Relaxed structures from a DFT study of the etch step (*O)3SnF + HF(g) → (*O)2SnF2···*OH (HF adding across the Sn-O back bond; Sn in place of the reacting Si atom) on α-cristobalite SiO2(101) with 4.9 single silanols per nm²

They can include metastable forms, forms that only their symmetry keeps from distorting, and reference structures, such as a clean host or a free molecule. Many lattices were held, and may come from another functional. Learned potentials proposed many of the starting structures, and made any amorphous part.

A slab (2 F, 16 H, 63 O, 31 Si and 1 Sn atoms), relaxed in r2SCAN+rVV10 with the first 40 atoms held:
113
Lattice="12.8567 0 0 -2.0524 12.6918 0 0 0 22.5" pbc="T T F"
H 7.08 2.814 6
H 3.353 5.987 6
H -0.375 9.16 6
H 8.755 12.333 6
H 1.73 0.184 6.474
H 10.859 3.357 6.474
H 7.132 6.53 6.474
H 3.405 9.703 6.474
O 5.86 1.102 7.332
O 2.133 4.275 7.332
O 11.262 7.448 7.332
O 7.535 10.621 7.332
Si 6.589 2.542 7.355
Si 2.862 5.715 7.355
Si -0.866 8.888 7.355
Si 8.264 12.061 7.355
Si 2.254 0.295 7.843
O 9.267 0.518 7.774
Si 11.383 3.467 7.843
O 5.539 3.691 7.774
Si 7.656 6.64 7.843
O 1.812 6.864 7.774
Si 3.929 9.813 7.843
O 10.941 10.037 7.774
O 0 2.816 7.898
O 9.129 5.989 7.898
O 5.402 9.162 7.898
O 1.675 12.335 7.898
Si 5.232 0.017 8.345
O 2.383 1.84 8.29
Si 1.505 3.19 8.345
O 11.512 5.013 8.29
Si 10.634 6.363 8.345
O 7.785 8.186 8.29
Si 6.907 9.536 8.345
O 4.058 11.358 8.29
O 7.806 2.577 8.414
O 4.078 5.75 8.414
O 0.351 8.923 8.414
O 9.481 12.096 8.414
Si 5.38 4.893 8.846
Si 1.653 8.066 8.849
Si 9.105 1.715 8.864
O 10.407 2.675 8.863
O 6.678 5.854 8.867
O 2.955 9.021 8.868
Si 10.775 11.238 8.851
O -0.774 12.187 8.867
O 5.228 0.608 9.849
O 1.545 3.872 9.806
O 10.673 7.021 9.816
O 6.903 10.195 9.817
O 5.2 4.313 10.343
O 10.536 10.657 10.342
O 8.92 1.148 10.365
O 1.485 7.481 10.351
O 0.197 2.149 11.214
O 9.165 5.383 11.2
Si 9.978 6.779 11.244
O 5.487 8.481 11.192
Si 6.191 9.966 11.241
Si 4.462 0.442 11.262
Si 0.89 3.61 11.252
O 1.586 11.725 11.257
O 3.443 1.701 11.44
O -0.178 4.783 11.576
O 8.965 8 11.557
O 5.113 11.084 11.612
Si 9.472 1.381 11.881
Si 5.691 4.473 11.874
Si 1.912 7.709 11.894
Si 11.022 10.839 11.874
O 10.965 0.779 12.025
O 7.172 3.896 12.116
O -0.396 10.135 12.079
O 9.611 2.975 12.177
O 3.401 7.134 12.202
Si 12.499 1.114 12.339
Si 8.719 4.303 12.335
O 5.777 6.052 12.271
Si 4.969 7.429 12.289
O 2.007 9.275 12.272
Si 1.121 10.63 12.349
O -1.622 12.394 12.257
O 2.036 3.696 12.394
O 11.128 6.776 12.386
O 7.356 9.963 12.376
O 5.44 0.542 12.528
Si 3.323 2.748 12.678
Si -0.409 5.9 12.728
Si 8.68 9.102 12.706
O 4.637 3.689 12.808
O 0.865 6.902 12.825
O 9.947 10.096 12.845
O 8.55 0.663 12.964
Sn 4.923 12.243 13.207
O -0.139 1.796 13.804
O 8.931 5 13.797
O 5.344 8.134 13.789
O 1.332 11.338 13.802
H 6.301 8.089 14.027
H 4.997 9.275 13.976
H 0.768 1.744 14.143
O 2.969 1.98 14.069
O -0.75 5.175 14.146
O 8.245 8.315 14.082
H 9.825 4.926 14.162
F 4.684 10.348 14.186
H 3.533 1.232 14.302
H -0.375 4.298 14.296
H 8.678 7.471 14.266
H 1.339 10.782 14.585
F 6.693 0.059 15.028

A slab (2 F, 16 H, 63 O, 31 Si and 1 Sn atoms), relaxed in r2SCAN+rVV10 with the first 40 atoms held:
113
Lattice="12.8567 0 0 -2.0524 12.6918 0 0 0 22.5" pbc="T T F"
H 7.08 2.814 6
H 3.353 5.987 6
H -0.375 9.16 6
H 8.755 12.333 6
H 1.73 0.184 6.474
H 10.859 3.357 6.474
H 7.132 6.53 6.474
H 3.405 9.703 6.474
O 5.86 1.102 7.332
O 2.133 4.275 7.332
O 11.262 7.448 7.332
O 7.535 10.621 7.332
Si 6.589 2.542 7.355
Si 2.862 5.715 7.355
Si -0.866 8.888 7.355
Si 8.264 12.061 7.355
Si 2.254 0.295 7.843
O 9.267 0.518 7.774
Si 11.383 3.467 7.843
O 5.539 3.691 7.774
Si 7.656 6.64 7.843
O 1.812 6.864 7.774
Si 3.929 9.813 7.843
O 10.941 10.037 7.774
O 0 2.816 7.898
O 9.129 5.989 7.898
O 5.402 9.162 7.898
O 1.675 12.335 7.898
Si 5.232 0.017 8.345
O 2.383 1.84 8.29
Si 1.505 3.19 8.345
O 11.512 5.013 8.29
Si 10.634 6.363 8.345
O 7.785 8.186 8.29
Si 6.907 9.536 8.345
O 4.058 11.358 8.29
O 7.806 2.577 8.414
O 4.078 5.75 8.414
O 0.351 8.923 8.414
O 9.481 12.096 8.414
Si 10.777 11.238 8.85
Si 9.106 1.717 8.854
O 10.409 2.674 8.864
Si 5.378 4.891 8.852
O 6.68 5.845 8.866
Si 1.65 8.065 8.853
O 2.953 9.02 8.867
O -0.773 12.19 8.865
O 5.251 0.624 9.839
O 1.57 3.895 9.795
O 10.674 7.031 9.812
O 6.882 10.154 9.839
O 5.2 4.288 10.348
O 10.549 10.669 10.343
O 8.933 1.147 10.361
O 1.448 7.494 10.352
Si 4.449 0.416 11.218
O 0.293 2.173 11.23
O 9.143 5.448 11.213
O 1.634 11.679 11.209
Si 0.962 3.642 11.26
Si 9.996 6.822 11.255
O 5.595 8.391 11.302
Si 6.237 9.886 11.301
O 3.403 1.644 11.412
O -0.117 4.788 11.613
O 9.027 8.062 11.595
O 5.123 10.991 11.671
Si 9.568 1.441 11.831
Si 5.724 4.434 11.872
Si 1.949 7.687 11.881
Si 11.073 10.858 11.862
O 11.042 0.808 11.964
O -0.353 10.126 12.038
O 9.701 3.035 12.082
O 7.218 3.855 12.083
O 3.417 7.06 12.08
O -1.535 12.415 12.225
Si 12.574 1.124 12.325
Si 8.753 4.321 12.313
O 5.747 5.969 12.339
O 2.056 9.254 12.279
Si 1.165 10.597 12.321
O 2.149 3.733 12.37
O 11.16 6.776 12.379
Si 4.962 7.386 12.414
O 7.426 10.006 12.4
O 5.439 0.565 12.48
Si 3.35 2.687 12.656
Si -0.376 5.919 12.747
O 4.765 3.493 12.815
O 0.897 6.913 12.843
Si 8.75 9.154 12.763
O 10.009 10.169 12.865
O 8.657 0.767 12.968
Sn 5.018 12.386 13.036
O -0.113 1.781 13.806
O 8.954 4.936 13.805
O 1.349 11.361 13.755
H 5.974 2.347 13.933
O 5.069 8.024 13.895
O 2.971 1.906 14.034
H 3.338 1.017 14.148
H 0.786 1.737 14.166
H 9.855 4.893 14.158
O -0.741 5.205 14.165
H 5.945 8.223 14.248
O 8.413 8.417 14.171
H 8.817 7.561 14.349
H -0.333 4.352 14.353
F 6.518 1.807 14.479
H 1.451 10.818 14.542
F 4.822 11.541 14.722

A slab (2 F, 16 H, 63 O, 31 Si and 1 Sn atoms), relaxed in r2SCAN+rVV10 with the first 40 atoms held:
113
Lattice="12.8567 0 0 -2.0524 12.6918 0 0 0 22.5" pbc="T T F"
H 7.08 2.814 6
H 3.353 5.987 6
H -0.375 9.16 6
H 8.755 12.333 6
H 1.73 0.184 6.474
H 10.859 3.357 6.474
H 7.132 6.53 6.474
H 3.405 9.703 6.474
O 5.86 1.102 7.332
O 2.133 4.275 7.332
O 11.262 7.448 7.332
O 7.535 10.621 7.332
Si 6.589 2.542 7.355
Si 2.862 5.715 7.355
Si -0.866 8.888 7.355
Si 8.264 12.061 7.355
Si 2.254 0.295 7.843
O 9.267 0.518 7.774
Si 11.383 3.467 7.843
O 5.539 3.691 7.774
Si 7.656 6.64 7.843
O 1.812 6.864 7.774
Si 3.929 9.813 7.843
O 10.941 10.037 7.774
O 0 2.816 7.898
O 9.129 5.989 7.898
O 5.402 9.162 7.898
O 1.675 12.335 7.898
Si 5.232 0.017 8.345
O 2.383 1.84 8.29
Si 1.505 3.19 8.345
O 11.512 5.013 8.29
Si 10.634 6.363 8.345
O 7.785 8.186 8.29
Si 6.907 9.536 8.345
O 4.058 11.358 8.29
O 7.806 2.577 8.414
O 4.078 5.75 8.414
O 0.351 8.923 8.414
O 9.481 12.096 8.414
Si 1.652 8.065 8.849
Si 9.104 1.719 8.853
O 10.409 2.671 8.869
Si 5.374 4.892 8.851
O 6.681 5.841 8.865
O 2.954 9.023 8.866
Si 10.778 11.238 8.852
O -0.772 12.19 8.865
O 5.256 0.621 9.846
O 1.541 3.883 9.8
O 10.681 7.007 9.823
O 6.933 10.153 9.835
O 5.152 4.294 10.333
O 1.461 7.489 10.341
O 10.558 10.675 10.35
O 8.918 1.16 10.372
Si 4.467 0.447 11.244
O 0.19 2.193 11.223
O 5.659 8.322 11.238
O 1.662 11.705 11.246
Si 0.901 3.648 11.256
O 9.118 5.486 11.267
Si 10.024 6.827 11.282
Si 6.284 9.811 11.271
O 3.417 1.658 11.448
O -0.158 4.814 11.601
O 9.072 8.094 11.59
O 5.113 10.886 11.592
Si 9.528 1.488 11.841
Si 5.685 4.411 11.857
Si 1.971 7.697 11.864
Si 11.073 10.886 11.871
O 10.969 0.809 12.035
O 7.177 3.792 11.966
O 9.655 3.067 12.139
O 3.446 7.078 12.054
O -0.347 10.173 12.063
O 2.073 9.27 12.244
O -1.577 12.45 12.22
Si 12.518 1.148 12.342
Si 8.663 4.344 12.311
O 5.782 5.948 12.329
Si 1.183 10.609 12.338
O 2.074 3.711 12.371
O 11.175 6.771 12.413
Si 5 7.359 12.38
O 7.425 9.986 12.412
O 5.491 0.585 12.497
Si 3.312 2.72 12.681
O 4.677 3.576 12.806
Si -0.339 5.927 12.776
O 0.916 6.949 12.825
Si 8.776 9.157 12.774
O 10.005 10.204 12.877
Sn 5.02 12.267 12.923
O 8.538 0.856 12.983
O -0.179 1.809 13.818
O 8.782 4.996 13.792
O 5.128 8.062 13.832
O 1.404 11.335 13.785
O 2.908 1.944 14.055
H 3.344 1.101 14.233
H 0.726 1.85 14.163
O -0.462 5.24 14.23
H 6.009 8.167 14.213
O 8.45 8.399 14.171
H 8.479 1.854 14.307
H 12.148 4.311 14.276
H 8.862 7.541 14.333
H 8.658 4.356 14.509
H 1.465 10.775 14.563
F 4.896 11.633 14.705
F 8.372 2.501 14.995

A slab (2 F, 16 H, 63 O, 31 Si and 1 Sn atoms), relaxed in r2SCAN+rVV10 with the first 40 atoms held:
113
Lattice="12.8567 0 0 -2.0524 12.6918 0 0 0 22.5" pbc="T T F"
H 7.08 2.814 6
H 3.353 5.987 6
H -0.375 9.16 6
H 8.755 12.333 6
H 1.73 0.184 6.474
H 10.859 3.357 6.474
H 7.132 6.53 6.474
H 3.405 9.703 6.474
O 5.86 1.102 7.332
O 2.133 4.275 7.332
O 11.262 7.448 7.332
O 7.535 10.621 7.332
Si 6.589 2.542 7.355
Si 2.862 5.715 7.355
Si -0.866 8.888 7.355
Si 8.264 12.061 7.355
Si 2.254 0.295 7.843
O 9.267 0.518 7.774
Si 11.383 3.467 7.843
O 5.539 3.691 7.774
Si 7.656 6.64 7.843
O 1.812 6.864 7.774
Si 3.929 9.813 7.843
O 10.941 10.037 7.774
O 0 2.816 7.898
O 9.129 5.989 7.898
O 5.402 9.162 7.898
O 1.675 12.335 7.898
Si 5.232 0.017 8.345
O 2.383 1.84 8.29
Si 1.505 3.19 8.345
O 11.512 5.013 8.29
Si 10.634 6.363 8.345
O 7.785 8.186 8.29
Si 6.907 9.536 8.345
O 4.058 11.358 8.29
O 7.806 2.577 8.414
O 4.078 5.75 8.414
O 0.351 8.923 8.414
O 9.481 12.096 8.414
Si 10.778 11.239 8.847
Si 9.105 1.716 8.853
O 10.407 2.673 8.865
Si 5.379 4.893 8.854
O 6.682 5.847 8.864
Si 1.65 8.066 8.85
O 2.954 9.021 8.867
O -0.773 12.191 8.865
O 1.554 3.887 9.798
O 10.632 7.02 9.821
O 6.949 10.155 9.828
O 5.244 0.618 9.85
O 1.446 7.498 10.349
O 10.556 10.665 10.337
O 8.932 1.127 10.357
O 5.198 4.313 10.351
O 0.163 2.212 11.2
Si 0.889 3.656 11.242
Si 4.462 0.444 11.251
O 9.106 5.505 11.318
Si 9.974 6.87 11.287
O 5.564 8.417 11.253
Si 6.254 9.886 11.254
O 1.65 11.703 11.258
O 3.423 1.672 11.449
O 5.133 11.019 11.512
O -0.16 4.836 11.567
O 9.021 8.13 11.615
Si 9.527 1.462 11.83
Si 5.689 4.465 11.889
Si 1.946 7.692 11.877
Si 11.067 10.896 11.853
O 9.656 3.053 12.046
O 10.978 0.801 12.052
O 7.172 3.852 12.096
O 3.422 7.08 12.075
O -0.364 10.163 12.062
O -1.552 12.463 12.173
Si 12.527 1.15 12.322
Si 8.698 4.327 12.35
O 5.766 6.012 12.341
O 2.046 9.262 12.278
Si 1.16 10.61 12.346
O 2.042 3.706 12.381
O 11.165 6.834 12.381
Si 4.974 7.415 12.39
O 7.383 10.015 12.412
O 5.458 0.568 12.526
Si 3.309 2.74 12.674
Si -0.391 5.944 12.732
O 4.65 3.63 12.808
O 0.903 6.915 12.84
Si 8.749 9.216 12.795
O 9.986 10.255 12.864
O 8.544 0.84 12.969
Sn 5 12.277 12.981
O -0.111 1.799 13.8
O 1.359 11.34 13.795
O 8.85 4.788 13.895
O 5.241 8.034 13.867
H 0.806 1.778 14.12
O 2.922 1.963 14.057
O -0.746 5.208 14.138
H 5.003 8.951 14.062
H 3.393 1.14 14.236
H 9.733 5.036 14.201
H -0.371 4.333 14.292
O 8.603 8.535 14.251
F 4.872 10.987 14.402
H 7.702 1.493 14.528
H 7.758 8.116 14.45
H 1.257 10.795 14.581
F 6.965 1.016 14.879

A slab (2 F, 16 H, 63 O, 31 Si and 1 Sn atoms), relaxed in r2SCAN+rVV10 with the first 40 atoms held:
113
Lattice="12.8567 0 0 -2.0524 12.6918 0 0 0 22.5" pbc="T T F"
H 7.08 2.814 6
H 3.353 5.987 6
H -0.375 9.16 6
H 8.755 12.333 6
H 1.73 0.184 6.474
H 10.859 3.357 6.474
H 7.132 6.53 6.474
H 3.405 9.703 6.474
O 5.86 1.102 7.332
O 2.133 4.275 7.332
O 11.262 7.448 7.332
O 7.535 10.621 7.332
Si 6.589 2.542 7.355
Si 2.862 5.715 7.355
Si -0.866 8.888 7.355
Si 8.264 12.061 7.355
Si 2.254 0.294 7.843
O 9.266 0.518 7.774
Si 11.383 3.467 7.843
O 5.539 3.691 7.774
Si 7.656 6.64 7.843
O 1.812 6.864 7.774
Si 3.929 9.813 7.843
O 10.942 10.037 7.774
O 0 2.816 7.898
O 9.129 5.989 7.898
O 5.402 9.162 7.898
O 1.675 12.335 7.898
Si 5.232 0.017 8.345
O 2.383 1.84 8.29
Si 1.505 3.19 8.345
O 11.512 5.013 8.29
Si 10.634 6.363 8.345
O 7.785 8.186 8.29
Si 6.907 9.536 8.345
O 4.058 11.358 8.29
O 7.806 2.577 8.414
O 4.078 5.75 8.414
O 0.351 8.923 8.414
O 9.48 12.096 8.414
Si 9.106 1.721 8.839
Si 1.649 8.064 8.849
Si 10.778 11.237 8.848
O 10.409 2.673 8.87
Si 5.378 4.893 8.854
O 6.681 5.847 8.865
O 2.954 9.019 8.867
O -0.775 12.192 8.865
O 1.548 3.881 9.801
O 10.649 7.029 9.815
O 6.953 10.146 9.837
O 5.259 0.617 9.853
O 8.943 1.134 10.349
O 5.198 4.305 10.347
O 1.429 7.471 10.333
O 10.546 10.665 10.336
O 0.166 2.205 11.218
Si 4.502 0.432 11.27
Si 0.899 3.65 11.253
O 9.141 5.486 11.284
Si 9.997 6.86 11.279
O 5.544 8.466 11.293
Si 6.297 9.902 11.29
O 1.695 11.688 11.255
O 3.459 1.662 11.467
O -0.153 4.822 11.59
O 9.032 8.104 11.621
O 5.277 11.121 11.575
Si 9.57 1.492 11.78
Si 1.956 7.672 11.85
Si 11.089 10.88 11.845
Si 5.697 4.474 11.881
O 3.428 7.04 12.013
O -0.333 10.169 12.01
O 10.983 0.806 12.084
O 9.66 3.058 12.09
O 7.185 3.864 12.079
O 2.075 9.241 12.221
O -1.549 12.451 12.168
Si 12.55 1.139 12.341
Si 8.701 4.352 12.348
O 5.793 6.027 12.304
Si 1.188 10.586 12.339
O 2.062 3.698 12.378
O 11.181 6.828 12.377
Si 4.96 7.407 12.384
O 7.431 9.984 12.446
O 5.492 0.555 12.551
Si 3.332 2.737 12.682
Si -0.374 5.946 12.743
O 4.663 3.645 12.812
O 0.925 6.906 12.835
Si 8.796 9.182 12.816
O 8.507 0.813 12.889
O 10.031 10.223 12.867
Sn 4.835 12.073 13.196
H 8.675 1.053 13.817
O -0.099 1.767 13.823
O 1.312 11.222 13.833
O 8.854 4.851 13.877
O 5.164 7.981 13.885
O 2.932 1.975 14.069
H 4.725 8.82 14.102
F 4.002 10.523 14.08
H 0.816 1.757 14.15
H 9.735 5.098 14.189
O -0.749 5.241 14.16
H 3.378 1.141 14.259
O 8.677 8.501 14.272
H 2.058 10.875 14.341
H -0.302 4.422 14.397
H 7.853 8.051 14.485
F 5.364 12.667 14.952
